Relaxed structures from a DFT study of these cases:
- Co(CO)3(NO) adsorbed on methylated amorphous SiO2 (a model of SiOCH), with 2.8 Si-CH3 and 1.4 OH per nm²
- the reaction Co(CO)3(NO) → Co(CO)2(NO)* + CO on methylated amorphous SiO2 (a model of SiOCH), with 2.8 Si-CH3 and 1.4 OH per nm²

They can include metastable forms and reference structures, such as a clean host or a free molecule. Learned potentials proposed many of the starting structures, and made any amorphous part.

A slab (C7CoH20NO60Si29), relaxed in r2SCAN+rVV10 with the first 34 atoms held:
118
Lattice="12.0481 0 0 -0.1842 12.0409 0 0 0 30" pbc="T T F"
H 6.495 8.504 6
H 1.397 2.37 6.221
H 5.891 4.253 6.189
H 11.44 11.547 6.236
O 0.269 11.59 6.618
O 0.771 2.226 6.933
O 8.161 3.645 7.092
H 10.634 4.226 7.212
Si 6.606 3.958 7.436
Si 6.571 8.685 7.449
Si 0.771 0.764 7.654
O 7.192 10.182 7.744
H 2.94 4.14 7.884
Si 9.444 3.98 8.027
O 5.941 2.668 8.148
O 7.549 7.546 8.092
O 5.076 8.57 8.086
O 2.237 0.405 8.21
O 6.488 5.182 8.481
O 9.145 0.083 8.704
O 11.695 0.874 8.784
O 9.067 5.368 8.81
O 3.884 10.753 8.875
O 9.703 2.679 8.951
Si 7.654 6.183 8.968
Si 7.948 10.878 9
Si 3.326 0.06 9.346
Si 10.2 1.178 9.301
Si 4.285 9.267 9.312
O 8.806 9.659 9.647
O 2.968 8.441 9.835
O 6.863 11.426 10.101
O 5.329 9.28 10.562
O 2.308 11.819 10.685
Si 3.011 4.299 9.331
O 3.006 5.894 9.47
O 4.472 1.164 9.662
Si 5.364 2.517 9.669
O 4.38 3.747 9.988
O 1.799 3.598 10.15
O 7.308 6.464 10.517
Si 2.848 7.024 10.582
O 6.535 2.633 10.806
O 10.325 1.089 10.904
Si 9.206 9.482 11.211
O 1.409 6.797 11.297
O 11.724 3.266 11.543
O 10.686 10.024 11.478
O 4.137 7.031 11.581
Si 1.296 3.318 11.667
O 9.019 7.97 11.72
Si 7.096 11.468 11.712
Si 10.466 2.337 11.927
O 9.038 3.158 11.871
Si 4.969 8.4 11.917
Si 7.574 2.417 12.034
Si 7.676 7.092 11.953
Si 2.005 0.295 12.132
O 7.928 0.851 12.057
O 8.186 10.359 12.096
O 1.958 1.927 12.209
O 0.317 11.826 12.339
O 6.41 7.966 12.517
O 1.687 4.575 12.644
O 5.868 11.258 12.741
Si 1.16 6.122 12.759
Si 11.437 10.598 12.786
O 3.973 9.249 12.862
O 8.008 5.967 13.038
O 0.275 9.35 13.295
O 2.739 11.622 13.265
O 10.761 1.82 13.416
O 11.701 6.129 13.364
O 7.062 2.762 13.534
H 9.217 3.89 13.734
O 1.935 7.17 13.749
O 10.403 11.23 13.886
Si 3.355 10.279 13.953
Si 1.137 8.475 14.356
Si 5.972 11.239 14.405
Si 10.313 0.696 14.487
O 9.173 4.273 14.62
Si 8.506 5.767 14.578
H 7.061 9.108 14.724
H 8.282 10.373 14.72
O 8.762 1.004 14.805
O 3.613 2.519 14.813
O 6.218 0.723 14.921
Si 7.372 1.863 14.898
Si 11.308 6.474 14.947
O 2.267 9.502 14.882
O 4.537 10.706 14.945
O 9.716 6.799 14.969
C 7.278 10.126 15.054
H 6.239 5.433 15.433
O 0.064 7.851 15.393
C 3.397 1.888 15.737
C 7.099 6.037 15.726
H 6.799 7.086 15.687
O 11.207 0.904 15.817
H 11.454 4.154 15.764
H 0.9 5.065 16.058
C 11.856 5.121 16.065
H 7.248 10.148 16.146
H 11.495 0.121 16.291
C 7.236 2.76 16.491
H 6.298 3.312 16.562
H 8.065 3.438 16.67
H 7.354 5.806 16.761
H 11.547 5.321 17.093
O 0.818 11.071 17.127
N 1.668 11.859 17.137
Co 3.036 0.938 17.212
H 7.234 2 17.277
C 4.641 0.296 17.644
O 5.46 11.878 17.935
C 2.778 2.243 18.396
O 2.588 3.073 19.155

A slab (C7CoH20NO60Si29), relaxed in r2SCAN+rVV10 with the first 34 atoms held:
118
Lattice="12.0481 0 0 -0.1842 12.0409 0 0 0 30" pbc="T T F"
H 6.495 8.504 6
H 1.397 2.37 6.221
H 5.891 4.253 6.189
H 11.44 11.547 6.236
O 0.269 11.59 6.618
O 0.771 2.226 6.933
O 8.161 3.645 7.092
H 10.634 4.226 7.212
Si 6.606 3.958 7.436
Si 6.571 8.685 7.449
Si 0.771 0.764 7.654
O 7.192 10.182 7.744
H 2.94 4.14 7.884
Si 9.444 3.98 8.027
O 5.941 2.668 8.148
O 7.549 7.546 8.092
O 5.076 8.57 8.086
O 2.237 0.405 8.21
O 6.488 5.182 8.481
O 9.145 0.083 8.704
O 11.695 0.874 8.784
O 9.067 5.368 8.81
O 3.884 10.753 8.875
O 9.703 2.679 8.951
Si 7.654 6.183 8.968
Si 7.948 10.878 9
Si 3.326 0.06 9.346
Si 10.2 1.178 9.301
Si 4.285 9.267 9.312
O 8.806 9.659 9.647
O 2.968 8.441 9.835
O 6.863 11.426 10.101
O 5.329 9.28 10.562
O 2.308 11.819 10.685
Si 3.011 4.299 9.331
O 3.006 5.894 9.469
O 4.472 1.164 9.662
Si 5.364 2.517 9.669
O 4.38 3.746 9.989
O 1.797 3.599 10.149
O 7.308 6.464 10.517
Si 2.848 7.024 10.582
O 6.534 2.632 10.807
O 10.324 1.09 10.904
Si 9.204 9.482 11.212
O 1.408 6.797 11.295
O 11.723 3.266 11.543
O 10.684 10.026 11.48
O 4.136 7.03 11.581
Si 1.296 3.318 11.667
O 9.019 7.97 11.72
Si 7.095 11.469 11.712
Si 10.464 2.337 11.927
O 9.036 3.158 11.871
Si 4.969 8.399 11.916
Si 7.573 2.416 12.034
Si 7.676 7.092 11.953
Si 2.005 0.295 12.132
O 7.93 0.851 12.058
O 8.183 10.358 12.096
O 1.959 1.927 12.206
O 0.317 11.828 12.339
O 6.409 7.965 12.517
O 1.686 4.576 12.642
O 5.865 11.263 12.74
Si 1.159 6.122 12.758
Si 11.437 10.6 12.787
O 3.973 9.249 12.862
O 8.006 5.966 13.038
O 0.275 9.351 13.295
O 2.738 11.621 13.266
O 10.758 1.82 13.416
O 11.7 6.128 13.362
O 7.061 2.759 13.535
H 9.217 3.888 13.738
O 1.934 7.17 13.748
O 10.406 11.232 13.89
Si 3.355 10.278 13.953
Si 1.136 8.475 14.355
Si 5.971 11.24 14.404
Si 10.315 0.698 14.491
O 9.166 4.272 14.624
Si 8.504 5.767 14.579
H 7.065 9.109 14.704
H 8.282 10.377 14.711
O 8.764 1.007 14.811
O 6.218 0.723 14.927
Si 7.372 1.863 14.901
O 3.374 2.477 14.941
Si 11.307 6.474 14.945
O 2.267 9.501 14.882
O 4.536 10.705 14.945
O 9.714 6.798 14.968
C 7.279 10.124 15.044
H 6.235 5.442 15.433
O 0.063 7.85 15.391
C 7.097 6.042 15.727
H 6.803 7.093 15.69
O 11.206 0.911 15.822
H 11.448 4.154 15.762
C 3.338 1.858 15.897
H 0.897 5.06 16.053
C 11.854 5.12 16.062
H 7.252 10.134 16.136
H 11.563 0.137 16.263
C 7.232 2.761 16.493
H 6.302 3.327 16.556
H 8.07 3.425 16.682
H 7.352 5.807 16.761
H 11.547 5.321 17.091
O 0.857 11.173 17.19
H 7.21 2.001 17.278
C 1.755 11.881 17.266
Co 3.339 0.913 17.416
N 4.759 0.158 17.717
O 5.569 11.648 17.894
C 2.776 2.121 18.601
O 2.434 2.891 19.371

A slab (C7CoH20NO60Si29), relaxed in r2SCAN+rVV10 with the first 34 atoms held:
118
Lattice="12.0481 0 0 -0.1842 12.0409 0 0 0 30" pbc="T T F"
H 6.495 8.504 6
H 1.397 2.37 6.221
H 5.891 4.253 6.189
H 11.44 11.547 6.236
O 0.269 11.59 6.618
O 0.771 2.226 6.933
O 8.161 3.645 7.092
H 10.634 4.226 7.212
Si 6.606 3.958 7.436
Si 6.571 8.685 7.449
Si 0.771 0.764 7.654
O 7.192 10.182 7.744
H 2.94 4.14 7.884
Si 9.444 3.98 8.027
O 5.941 2.668 8.148
O 7.549 7.546 8.092
O 5.076 8.57 8.086
O 2.237 0.405 8.21
O 6.488 5.182 8.481
O 9.145 0.083 8.704
O 11.695 0.874 8.784
O 9.067 5.368 8.81
O 3.884 10.753 8.875
O 9.703 2.679 8.951
Si 7.654 6.183 8.968
Si 7.948 10.878 9
Si 3.326 0.06 9.346
Si 10.2 1.178 9.301
Si 4.285 9.267 9.312
O 8.806 9.659 9.647
O 2.968 8.441 9.835
O 6.863 11.426 10.101
O 5.329 9.28 10.562
O 2.308 11.819 10.685
Si 3.014 4.299 9.329
O 3.012 5.894 9.465
O 4.472 1.164 9.662
Si 5.364 2.515 9.668
O 4.38 3.745 9.989
O 1.798 3.6 10.145
O 7.309 6.462 10.517
Si 2.848 7.023 10.578
O 6.534 2.628 10.805
O 10.324 1.09 10.904
Si 9.197 9.486 11.217
O 1.403 6.79 11.282
O 11.721 3.268 11.534
O 10.667 10.044 11.504
O 4.134 7.03 11.581
Si 1.293 3.318 11.66
O 9.019 7.971 11.719
Si 7.087 11.471 11.715
Si 10.461 2.341 11.923
O 9.033 3.159 11.869
Si 4.97 8.397 11.916
Si 7.571 2.415 12.036
Si 7.678 7.09 11.954
Si 2.001 0.293 12.129
O 7.931 0.85 12.06
O 8.165 10.351 12.1
O 1.952 1.926 12.203
O 0.314 11.83 12.345
O 6.409 7.961 12.517
O 1.684 4.574 12.638
Si 1.154 6.12 12.747
O 5.856 11.277 12.744
Si 11.422 10.617 12.812
O 3.978 9.25 12.862
O 8.012 5.967 13.039
O 0.25 9.36 13.321
O 2.733 11.618 13.262
O 10.758 1.83 13.414
O 11.696 6.122 13.355
O 7.053 2.763 13.532
H 9.205 3.884 13.743
O 1.928 7.175 13.729
O 10.415 11.273 13.921
Si 3.353 10.276 13.951
Si 1.128 8.47 14.355
Si 5.959 11.257 14.409
Si 10.297 0.736 14.516
O 9.151 4.264 14.629
Si 8.501 5.766 14.582
H 7.058 9.131 14.721
H 8.273 10.402 14.732
O 8.744 1.019 14.825
O 3.333 2.442 14.823
O 6.194 0.741 14.929
Si 7.351 1.878 14.908
Si 11.311 6.456 14.943
O 2.268 9.49 14.875
O 4.526 10.714 14.947
O 9.721 6.785 14.973
C 7.268 10.148 15.057
H 6.223 5.478 15.425
O 0.074 7.824 15.397
C 2.987 1.758 15.668
H 11.422 4.133 15.748
C 7.096 6.058 15.726
H 6.823 7.115 15.696
H -0.002 0.991 15.924
O 11.084 0.981 15.905
H 0.9 5.006 16.006
C 11.858 5.087 16.043
H 7.234 10.164 16.149
C 7.199 2.779 16.497
H 6.281 3.366 16.536
H 8.047 3.424 16.705
H 7.343 5.811 16.759
O 0.599 10.597 17.035
N 1.305 11.502 16.985
Co 2.505 0.749 17.066
H 11.582 5.288 17.08
H 7.139 2.018 17.279
C 4.132 0.29 17.634
O 4.982 12.015 17.998
C 1.966 2.006 18.205
O 1.61 2.801 18.942

A slab (C7CoH20NO60Si29), relaxed in r2SCAN+rVV10 with the first 34 atoms held:
118
Lattice="12.0481 0 0 -0.1842 12.0409 0 0 0 30" pbc="T T F"
H 6.495 8.504 6
H 1.397 2.37 6.221
H 5.891 4.253 6.189
H 11.44 11.547 6.236
O 0.269 11.59 6.618
O 0.771 2.226 6.933
O 8.161 3.645 7.092
H 10.634 4.226 7.212
Si 6.606 3.958 7.436
Si 6.571 8.685 7.449
Si 0.771 0.764 7.654
O 7.192 10.182 7.744
H 2.94 4.14 7.884
Si 9.444 3.98 8.027
O 5.941 2.668 8.148
O 7.549 7.546 8.092
O 5.076 8.57 8.086
O 2.237 0.405 8.21
O 6.488 5.182 8.481
O 9.145 0.083 8.704
O 11.695 0.874 8.784
O 9.067 5.368 8.81
O 3.884 10.753 8.875
O 9.703 2.679 8.951
Si 7.654 6.183 8.968
Si 7.948 10.878 9
Si 3.326 0.06 9.346
Si 10.2 1.178 9.301
Si 4.285 9.267 9.312
O 8.806 9.659 9.647
O 2.968 8.441 9.835
O 6.863 11.426 10.101
O 5.329 9.28 10.562
O 2.308 11.819 10.685
Si 3.011 4.299 9.331
O 3.006 5.894 9.469
O 4.473 1.164 9.662
Si 5.364 2.517 9.669
O 4.38 3.746 9.989
O 1.797 3.599 10.149
O 7.308 6.464 10.517
Si 2.848 7.024 10.582
O 6.535 2.633 10.806
O 10.324 1.089 10.904
Si 9.204 9.483 11.212
O 1.408 6.797 11.295
O 11.723 3.264 11.544
O 10.684 10.026 11.481
O 4.136 7.031 11.582
Si 1.296 3.317 11.666
O 9.019 7.971 11.72
Si 7.095 11.469 11.713
Si 10.465 2.335 11.929
O 9.037 3.157 11.872
Si 4.97 8.399 11.916
Si 7.573 2.417 12.034
Si 7.676 7.092 11.953
Si 2.005 0.295 12.132
O 7.928 0.852 12.057
O 8.183 10.359 12.096
O 1.959 1.926 12.207
O 0.317 11.827 12.339
O 6.41 7.966 12.517
O 1.686 4.575 12.642
O 5.866 11.263 12.742
Si 1.159 6.121 12.757
Si 11.437 10.599 12.787
O 3.975 9.25 12.863
O 8.008 5.967 13.037
O 0.276 9.35 13.294
O 2.738 11.621 13.266
O 10.759 1.816 13.417
O 11.7 6.128 13.362
O 7.059 2.762 13.534
H 9.217 3.89 13.733
O 1.935 7.169 13.747
O 10.409 11.231 13.893
Si 3.356 10.278 13.953
Si 1.137 8.474 14.355
Si 5.97 11.242 14.405
Si 10.312 0.696 14.493
O 9.17 4.272 14.619
Si 8.506 5.766 14.578
H 7.059 9.111 14.714
H 8.28 10.375 14.714
O 8.761 1.008 14.806
O 6.217 0.726 14.926
Si 7.371 1.866 14.899
O 3.48 2.521 14.856
Si 11.308 6.473 14.946
O 2.268 9.499 14.881
O 4.535 10.709 14.946
O 9.716 6.797 14.969
C 7.276 10.126 15.048
H 6.237 5.438 15.432
O 0.064 7.85 15.391
C 7.099 6.039 15.726
H 6.802 7.089 15.687
O 11.186 0.906 15.835
C 3.41 1.928 15.827
H 11.448 4.154 15.765
H 0.9 5.059 16.049
C 11.856 5.119 16.063
H 7.251 10.142 16.141
H 11.603 0.14 16.236
C 7.237 2.764 16.492
H 6.301 3.319 16.564
H 8.069 3.438 16.67
H 7.353 5.806 16.76
H 11.555 5.322 17.093
O 0.925 11.239 17.137
C 1.809 11.966 17.215
H 7.233 2.006 17.278
Co 3.371 1.022 17.369
N 4.784 0.275 17.716
O 5.585 11.752 17.904
C 2.751 2.257 18.499
O 2.366 3.043 19.231

A slab (C7CoH20NO60Si29), relaxed in r2SCAN+rVV10 with the first 34 atoms held:
118
Lattice="12.0481 0 0 -0.1842 12.0409 0 0 0 30" pbc="T T F"
H 6.495 8.504 6
H 1.397 2.37 6.221
H 5.891 4.253 6.189
H 11.44 11.547 6.236
O 0.269 11.59 6.618
O 0.771 2.226 6.933
O 8.161 3.645 7.092
H 10.634 4.226 7.212
Si 6.606 3.958 7.436
Si 6.571 8.685 7.449
Si 0.771 0.764 7.654
O 7.192 10.182 7.744
H 2.94 4.14 7.884
Si 9.444 3.98 8.027
O 5.941 2.668 8.148
O 7.549 7.546 8.092
O 5.076 8.57 8.086
O 2.237 0.405 8.21
O 6.488 5.182 8.481
O 9.145 0.083 8.704
O 11.695 0.874 8.784
O 9.067 5.368 8.81
O 3.884 10.753 8.875
O 9.703 2.679 8.951
Si 7.654 6.183 8.968
Si 7.948 10.878 9
Si 3.326 0.06 9.346
Si 10.2 1.178 9.301
Si 4.285 9.267 9.312
O 8.806 9.659 9.647
O 2.968 8.441 9.835
O 6.863 11.426 10.101
O 5.329 9.28 10.562
O 2.308 11.819 10.685
Si 3.012 4.299 9.33
O 3.011 5.894 9.465
O 4.472 1.163 9.661
Si 5.363 2.515 9.668
O 4.38 3.745 9.989
O 1.797 3.602 10.148
O 7.31 6.461 10.518
Si 2.85 7.023 10.578
O 6.533 2.625 10.805
O 10.321 1.09 10.904
Si 9.203 9.483 11.214
O 1.407 6.794 11.285
O 11.72 3.268 11.536
O 10.678 10.032 11.492
O 4.137 7.029 11.58
Si 1.293 3.318 11.663
O 9.02 7.97 11.72
Si 7.092 11.468 11.714
Si 10.458 2.343 11.92
O 9.03 3.161 11.863
Si 4.97 8.398 11.916
Si 7.57 2.416 12.034
Si 7.678 7.09 11.953
Si 2.003 0.293 12.132
O 7.926 0.85 12.071
O 8.177 10.355 12.097
O 1.953 1.926 12.204
O 0.315 11.828 12.344
O 6.41 7.961 12.517
O 1.679 4.576 12.642
Si 1.155 6.125 12.749
O 5.861 11.259 12.738
Si 11.427 10.61 12.801
O 3.974 9.246 12.861
O 8.014 5.965 13.038
O 0.252 9.357 13.32
O 2.739 11.617 13.261
O 10.745 1.833 13.413
O 11.693 6.133 13.35
O 7.057 2.771 13.531
O 1.927 7.175 13.737
H 9.199 3.877 13.757
O 10.393 11.257 13.892
Si 3.355 10.276 13.952
Si 1.131 8.475 14.36
Si 5.968 11.241 14.403
Si 10.303 0.713 14.495
O 9.156 4.269 14.64
Si 8.5 5.769 14.583
H 7.085 9.123 14.705
H 8.287 10.404 14.74
O 3.455 2.475 14.83
O 6.213 0.727 14.913
O 8.765 1.052 14.851
Si 7.35 1.88 14.903
Si 11.309 6.469 14.936
O 2.27 9.494 14.878
O 4.537 10.703 14.943
O 9.718 6.79 14.974
C 7.281 10.138 15.053
H 6.228 5.459 15.432
O 0.072 7.831 15.4
H 11.489 4.132 15.635
C 3.188 1.823 15.729
C 7.09 6.06 15.722
H 6.799 7.111 15.669
O 11.235 0.812 15.815
C 11.857 5.083 16.02
H 0.901 5.052 16.055
H 7.235 10.144 16.145
H 11.162 1.604 16.351
C 7.161 2.781 16.489
H 6.21 3.316 16.527
H 7.967 3.479 16.692
H 7.339 5.839 16.76
H 11.496 5.213 17.043
O 0.754 10.809 17.081
N 1.507 11.675 17.077
Co 2.794 0.847 17.174
H 7.142 2.025 17.277
C 4.41 0.28 17.654
O 5.253 11.931 17.968
C 2.394 2.117 18.347
O 2.119 2.928 19.105

A slab (C7CoH20NO60Si29), relaxed in r2SCAN+rVV10 with the first 34 atoms held:
118
Lattice="12.0481 0 0 -0.1842 12.0409 0 0 0 30" pbc="T T F"
H 6.495 8.504 6
H 1.397 2.37 6.221
H 5.891 4.253 6.189
H 11.44 11.547 6.236
O 0.269 11.59 6.618
O 0.771 2.226 6.933
O 8.161 3.645 7.092
H 10.634 4.226 7.212
Si 6.606 3.958 7.436
Si 6.571 8.685 7.449
Si 0.771 0.764 7.654
O 7.192 10.182 7.744
H 2.94 4.14 7.884
Si 9.444 3.98 8.027
O 5.941 2.668 8.148
O 7.549 7.546 8.092
O 5.076 8.57 8.086
O 2.237 0.405 8.21
O 6.488 5.182 8.481
O 9.145 0.083 8.704
O 11.695 0.874 8.784
O 9.067 5.368 8.81
O 3.884 10.753 8.875
O 9.703 2.679 8.951
Si 7.654 6.183 8.968
Si 7.948 10.878 9
Si 3.326 0.06 9.346
Si 10.2 1.178 9.301
Si 4.285 9.267 9.312
O 8.806 9.659 9.647
O 2.968 8.441 9.835
O 6.863 11.426 10.101
O 5.329 9.28 10.562
O 2.308 11.819 10.685
Si 3.011 4.299 9.331
O 3.007 5.894 9.469
O 4.473 1.164 9.662
Si 5.364 2.516 9.669
O 4.38 3.746 9.989
O 1.797 3.6 10.149
O 7.308 6.463 10.517
Si 2.848 7.024 10.582
O 6.534 2.631 10.807
O 10.325 1.09 10.904
Si 9.204 9.482 11.212
O 1.408 6.797 11.295
O 11.723 3.266 11.543
O 10.684 10.025 11.48
O 4.136 7.031 11.582
Si 1.295 3.318 11.666
O 9.019 7.97 11.72
Si 7.095 11.469 11.713
Si 10.464 2.337 11.927
O 9.036 3.158 11.87
Si 4.969 8.4 11.917
Si 7.574 2.416 12.034
Si 7.676 7.092 11.953
Si 2.005 0.295 12.132
O 7.93 0.851 12.058
O 8.183 10.357 12.096
O 1.958 1.927 12.205
O 0.317 11.827 12.338
O 6.409 7.966 12.517
O 1.686 4.575 12.642
O 5.866 11.263 12.741
Si 1.16 6.122 12.758
Si 11.437 10.599 12.787
O 3.974 9.25 12.863
O 8.006 5.967 13.039
O 0.275 9.35 13.294
O 2.738 11.622 13.266
O 10.757 1.82 13.416
O 11.7 6.128 13.362
O 7.063 2.759 13.536
H 9.216 3.889 13.737
O 1.935 7.17 13.747
O 10.406 11.231 13.89
Si 3.355 10.279 13.953
Si 1.137 8.474 14.355
Si 5.97 11.24 14.404
Si 10.316 0.697 14.491
O 9.167 4.272 14.623
Si 8.505 5.768 14.579
H 7.058 9.108 14.711
H 8.28 10.372 14.706
O 8.766 1.005 14.813
O 6.22 0.723 14.926
Si 7.374 1.863 14.901
O 3.413 2.498 14.89
Si 11.308 6.473 14.946
O 2.267 9.501 14.882
O 4.535 10.708 14.945
O 9.716 6.798 14.968
C 7.278 10.123 15.045
H 6.233 5.453 15.431
O 0.064 7.85 15.391
C 7.1 6.043 15.73
H 6.815 7.097 15.703
O 11.211 0.912 15.819
H 11.447 4.154 15.765
C 3.37 1.897 15.857
H 0.899 5.058 16.05
C 11.856 5.119 16.063
H 7.256 10.139 16.137
H 11.561 0.139 16.267
C 7.236 2.762 16.493
H 6.312 3.338 16.551
H 8.08 3.418 16.683
H 7.354 5.796 16.761
H 11.553 5.322 17.092
O 0.894 11.222 17.2
H 7.203 2.004 17.279
C 1.786 11.939 17.262
Co 3.364 0.98 17.393
N 4.777 0.22 17.71
O 5.576 11.691 17.887
C 2.785 2.214 18.546
O 2.431 3 19.294

A slab (C6CoH20NO59Si29), relaxed in r2SCAN+rVV10 with the first 34 atoms held:
116
Lattice="12.0481 0 0 -0.1842 12.0409 0 0 0 30" pbc="T T F"
H 6.495 8.504 6
H 1.397 2.37 6.221
H 5.891 4.253 6.189
H 11.44 11.547 6.236
O 0.269 11.59 6.618
O 0.771 2.226 6.933
O 8.161 3.645 7.092
H 10.634 4.226 7.212
Si 6.606 3.958 7.436
Si 6.571 8.685 7.449
Si 0.771 0.764 7.654
O 7.192 10.182 7.744
H 2.94 4.14 7.884
Si 9.444 3.98 8.027
O 5.941 2.668 8.148
O 7.549 7.546 8.092
O 5.076 8.57 8.086
O 2.237 0.405 8.21
O 6.488 5.182 8.481
O 9.145 0.083 8.704
O 11.695 0.874 8.784
O 9.067 5.368 8.81
O 3.884 10.753 8.875
O 9.703 2.679 8.951
Si 7.654 6.183 8.968
Si 7.948 10.878 9
Si 3.326 0.06 9.346
Si 10.2 1.178 9.301
Si 4.285 9.267 9.312
O 8.806 9.659 9.647
O 2.968 8.441 9.835
O 6.863 11.426 10.101
O 5.329 9.28 10.562
O 2.308 11.819 10.685
Si 3.019 4.299 9.331
O 3.011 5.893 9.472
O 4.472 1.165 9.663
Si 5.369 2.514 9.671
O 4.388 3.746 9.99
O 1.808 3.592 10.15
O 7.305 6.463 10.516
Si 2.849 7.024 10.584
O 6.538 2.62 10.813
O 10.333 1.091 10.903
Si 9.199 9.476 11.212
O 1.409 6.79 11.295
O 11.731 3.272 11.544
O 10.68 10.023 11.474
O 4.135 7.035 11.585
Si 1.304 3.32 11.666
O 9.016 7.964 11.719
Si 7.093 11.466 11.715
Si 10.471 2.342 11.919
O 9.042 3.155 11.872
Si 4.967 8.405 11.92
Si 7.58 2.407 12.041
Si 7.669 7.089 11.955
Si 2.006 0.292 12.131
O 7.947 0.843 12.061
O 8.178 10.351 12.096
O 1.957 1.927 12.22
O 0.316 11.827 12.339
O 6.407 7.97 12.516
O 1.699 4.573 12.644
O 5.864 11.275 12.743
Si 1.167 6.121 12.762
Si 11.44 10.589 12.777
O 3.973 9.257 12.864
O 7.986 5.96 13.038
O 0.277 9.343 13.282
O 2.733 11.625 13.265
O 10.775 1.81 13.407
O 11.712 6.115 13.371
O 7.08 2.75 13.543
H 9.199 3.908 13.732
O 1.944 7.174 13.743
O 10.407 11.23 13.879
Si 3.353 10.284 13.959
Si 1.14 8.475 14.352
Si 5.964 11.247 14.413
Si 10.294 0.686 14.458
O 9.157 4.28 14.622
Si 8.496 5.78 14.581
H 7.042 9.109 14.698
H 8.27 10.364 14.733
O 8.776 1 14.844
O 6.227 0.729 14.932
Si 7.375 1.867 14.924
Si 11.297 6.486 14.947
O 9.71 6.816 14.927
O 2.259 9.51 14.879
O 4.527 10.722 14.948
C 7.259 10.119 15.048
O 0.067 7.853 15.384
H 6.227 5.507 15.466
H 0.071 1.091 15.743
H 6.86 7.132 15.746
O 11.183 0.899 15.83
H 11.364 4.188 15.81
C 7.115 6.071 15.752
H 0.847 5.049 16.094
C 11.806 5.142 16.093
H 7.223 10.118 16.139
C 7.248 2.772 16.507
H 6.36 3.404 16.537
H 8.124 3.378 16.723
H 7.385 5.807 16.775
H 11.499 5.378 17.114
O 9.783 9.176 17.15
C 10.083 10.283 17.215
H 7.141 2.021 17.293
Co 10.487 11.944 17.628
C -0.006 11.761 18.437
N 9.525 0.632 18.523
O 0.926 11.568 19.078
O 8.745 0.92 19.335

A slab (C6CoH20NO59Si29), relaxed in r2SCAN+rVV10 with the first 34 atoms held:
116
Lattice="12.0481 0 0 -0.1842 12.0409 0 0 0 30" pbc="T T F"
H 6.495 8.504 6
H 1.397 2.37 6.221
H 5.891 4.253 6.189
H 11.44 11.547 6.236
O 0.269 11.59 6.618
O 0.771 2.226 6.933
O 8.161 3.645 7.092
H 10.634 4.226 7.212
Si 6.606 3.958 7.436
Si 6.571 8.685 7.449
Si 0.771 0.764 7.654
O 7.192 10.182 7.744
H 2.94 4.14 7.884
Si 9.444 3.98 8.027
O 5.941 2.668 8.148
O 7.549 7.546 8.092
O 5.076 8.57 8.086
O 2.237 0.405 8.21
O 6.488 5.182 8.481
O 9.145 0.083 8.704
O 11.695 0.874 8.784
O 9.067 5.368 8.81
O 3.884 10.753 8.875
O 9.703 2.679 8.951
Si 7.654 6.183 8.968
Si 7.948 10.878 9
Si 3.326 0.06 9.346
Si 10.2 1.178 9.301
Si 4.285 9.267 9.312
O 8.806 9.659 9.647
O 2.968 8.441 9.835
O 6.863 11.426 10.101
O 5.329 9.28 10.562
O 2.308 11.819 10.685
Si 3.017 4.299 9.331
O 3.013 5.893 9.468
O 4.471 1.164 9.662
Si 5.366 2.514 9.669
O 4.385 3.745 9.991
O 1.803 3.597 10.15
O 7.313 6.461 10.519
Si 2.85 7.023 10.581
O 6.539 2.619 10.804
O 10.328 1.091 10.904
Si 9.201 9.479 11.211
O 1.408 6.792 11.288
O 11.73 3.267 11.546
O 10.68 10.035 11.472
O 4.137 7.031 11.581
Si 1.303 3.321 11.667
O 9.021 7.968 11.721
Si 7.092 11.465 11.715
Si 10.466 2.344 11.92
O 9.038 3.157 11.866
Si 4.969 8.402 11.919
Si 7.576 2.411 12.036
Si 7.676 7.089 11.958
Si 2.01 0.297 12.132
O 7.937 0.845 12.071
O 8.183 10.356 12.097
O 1.965 1.931 12.216
O 0.318 11.836 12.345
O 6.41 7.967 12.515
O 1.693 4.578 12.643
O 5.863 11.255 12.739
Si 1.16 6.125 12.755
Si 11.435 10.604 12.777
O 3.968 9.249 12.861
O 8.002 5.968 13.048
O 0.264 9.356 13.292
O 2.738 11.624 13.264
O 10.757 1.819 13.412
O 11.703 6.126 13.36
O 7.063 2.766 13.529
O 1.935 7.181 13.736
H 9.199 3.899 13.764
O 10.405 11.249 13.883
Si 3.356 10.281 13.955
Si 1.134 8.479 14.35
Si 5.969 11.238 14.409
Si 10.275 0.703 14.469
Si 8.496 5.783 14.596
O 9.141 4.277 14.65
H 7.073 9.114 14.695
H 8.284 10.385 14.739
O 6.223 0.724 14.907
O 8.768 1.056 14.867
Si 7.342 1.89 14.917
Si 11.308 6.476 14.945
O 2.254 9.514 14.876
O 4.534 10.707 14.945
O 9.719 6.807 14.955
C 7.276 10.125 15.051
O 0.064 7.854 15.384
H 6.218 5.538 15.468
H 6.863 7.159 15.74
O 11.162 0.864 15.85
H 11.424 4.167 15.784
C 7.11 6.095 15.755
H -0.005 0.483 15.86
H 0.896 5.049 16.037
C 11.854 5.128 16.064
H 7.232 10.125 16.143
H 6.161 3.368 16.434
C 7.102 2.818 16.472
H 7.908 3.504 16.707
H 7.37 5.835 16.782
H 11.567 5.345 17.095
H 7.019 2.086 17.278
Co 10.491 1.303 17.814
C 9.117 0.231 18.026
N 10.145 2.86 18.124
O 8.002 11.644 18.274
O 9.785 3.868 18.581
C 11.751 0.591 18.827
O 0.432 0.185 19.614
